Relaxed structures: P-3m1 MgCl2(0001) on P63/mmc MoS2(0001)

3 cells of MgCl2(0001) on 4 of MoS2(0001), with [01-10] along [11-20]; the film is strained by +1.4% and +1.4% in the plane and −0.8% along its normal. The learned potential PET-MAD placed the film on the substrate, for up to three pairs of terminations. DFT then relaxed up to 6 Å on each side of the interface, with the rest of the substrate held and the rest of the film rigid, and the same atoms of each slab alone.

The strained slab of P-3m1 MgCl2(0001) alone (24 Cl and 12 Mg atoms), relaxed in r2SCAN+rVV10:
36
Lattice="6.3495 0 0 -3.1748 5.4989 0 0 0 33.6" pbc="T T F"
Cl 1.096 1.814 6.767
Cl -2.077 3.648 6.767
Cl 1.097 5.481 6.767
Mg -1.021 1.817 8.122
Mg 2.155 3.649 8.123
Mg -1.021 5.481 8.126
Cl 3.214 1.815 9.47
Cl 0.038 3.648 9.469
Cl -3.134 5.483 9.469
Cl 1.105 1.811 12.547
Cl -2.07 3.644 12.547
Cl 1.105 5.477 12.547
Mg -1.011 1.812 13.894
Mg 2.164 3.645 13.894
Mg -1.011 5.478 13.894
Cl 3.221 1.811 15.241
Cl 0.047 3.644 15.241
Cl -3.128 5.477 15.241
Cl 1.105 1.811 18.347
Cl -2.07 3.644 18.347
Cl 1.105 5.477 18.347
Mg -1.011 1.812 19.694
Mg 2.164 3.645 19.694
Mg -1.011 5.478 19.694
Cl 3.221 1.811 21.041
Cl 0.047 3.644 21.041
Cl -3.128 5.477 21.041
Cl 1.102 1.81 24.128
Cl -2.072 3.643 24.128
Cl 1.102 5.476 24.128
Mg -1.015 1.81 25.474
Mg 2.16 3.643 25.474
Mg -1.015 5.476 25.474
Cl 3.22 1.811 26.833
Cl 0.045 3.644 26.833
Cl -3.129 5.477 26.833
